Relaxed structures: LaOI on BiBrTe

In the stack, the two sheets are strained by up to about 3% to share a cell.

The stack (Bi12Br12I22La22O22Te12), relaxed in r2SCAN+rVV10:
102
Lattice="12.9642 0 0 -4.1012 14.6143 0 0 0 27.5544" pbc="T T F"
Br 2.166 1.205 6.992
Br 6.492 1.202 6.991
Br 10.816 1.207 6.992
Br 0.069 4.858 6.996
Br 4.387 4.856 6.995
Br 8.71 4.851 6.993
Br -2.043 8.5 6.991
Br 2.279 8.509 6.994
Br 6.596 8.506 6.993
Br 0.173 12.157 6.989
Br 4.491 12.164 6.992
Br 8.81 12.165 6.99
Bi 2.211 3.649 8.836
Bi 10.855 3.649 8.831
Bi 6.537 3.651 8.829
Bi 0.106 7.302 8.833
Bi 4.429 7.303 8.838
Bi 8.751 7.303 8.83
Bi -1.996 10.957 8.818
Bi 2.324 10.956 8.824
Bi 6.644 10.957 8.83
Bi 0.22 14.613 8.817
Bi 4.543 14.611 8.822
Bi 8.858 14.611 8.828
Te 4.377 2.445 10.584
Te 0.054 2.454 10.599
Te 8.703 2.459 10.584
Te 2.264 6.109 10.605
Te 6.583 6.107 10.595
Te 10.906 6.114 10.594
Te 0.151 9.774 10.58
Te 4.477 9.764 10.597
Te 8.791 9.759 10.579
Te -1.947 13.406 10.568
Te 2.38 13.426 10.568
Te 6.697 13.415 10.591
I 11.316 0.837 14.372
I 7.396 2.158 14.389
I 3.494 3.502 14.391
I -0.404 4.819 14.374
I 8.653 6.15 14.374
I 4.742 7.477 14.372
I 0.842 8.794 14.397
I 9.905 10.141 14.395
I 5.982 11.46 14.374
I 2.065 12.779 14.412
I -1.835 14.135 14.412
La 4.838 0.836 16.288
La 0.929 2.165 16.284
La 9.986 3.492 16.282
La 6.075 4.822 16.282
La 2.168 6.148 16.282
La -1.74 7.477 16.283
La 7.314 8.805 16.282
La 3.407 10.132 16.284
La -0.501 11.462 16.287
La 8.553 12.791 16.285
La 4.646 14.12 16.285
O 0.308 0.17 17.465
O 6.794 0.17 17.473
O 2.884 1.501 17.475
O 9.366 1.499 17.465
O 5.457 2.828 17.464
O 11.939 2.827 17.468
O 1.547 4.157 17.466
O 8.031 4.157 17.47
O 4.123 5.485 17.47
O 10.604 5.484 17.462
O 0.213 6.812 17.47
O 6.695 6.813 17.462
O 2.789 8.141 17.465
O 9.268 8.141 17.469
O -1.121 9.47 17.465
O 5.361 9.47 17.471
O 1.452 10.797 17.473
O 7.933 10.798 17.464
O -2.457 12.126 17.472
O 4.028 12.126 17.464
O 0.117 13.457 17.468
O 6.599 13.457 17.47
La 11.321 0.834 18.657
La 7.412 2.164 18.656
La 3.503 3.492 18.657
La -0.406 4.821 18.656
La 8.65 6.148 18.656
La 4.74 7.477 18.657
La 0.833 8.805 18.656
La 9.889 10.134 18.656
La 5.98 11.462 18.658
La 2.072 12.791 18.655
La -1.837 14.121 18.656
I 4.838 0.835 20.548
I 0.928 2.163 20.548
I 9.985 3.492 20.548
I 6.077 4.821 20.548
I 2.168 6.148 20.548
I -1.741 7.478 20.548
I 7.315 8.806 20.548
I 3.407 10.135 20.548
I -0.502 11.463 20.548
I 8.554 12.791 20.547
I 4.645 14.12 20.548
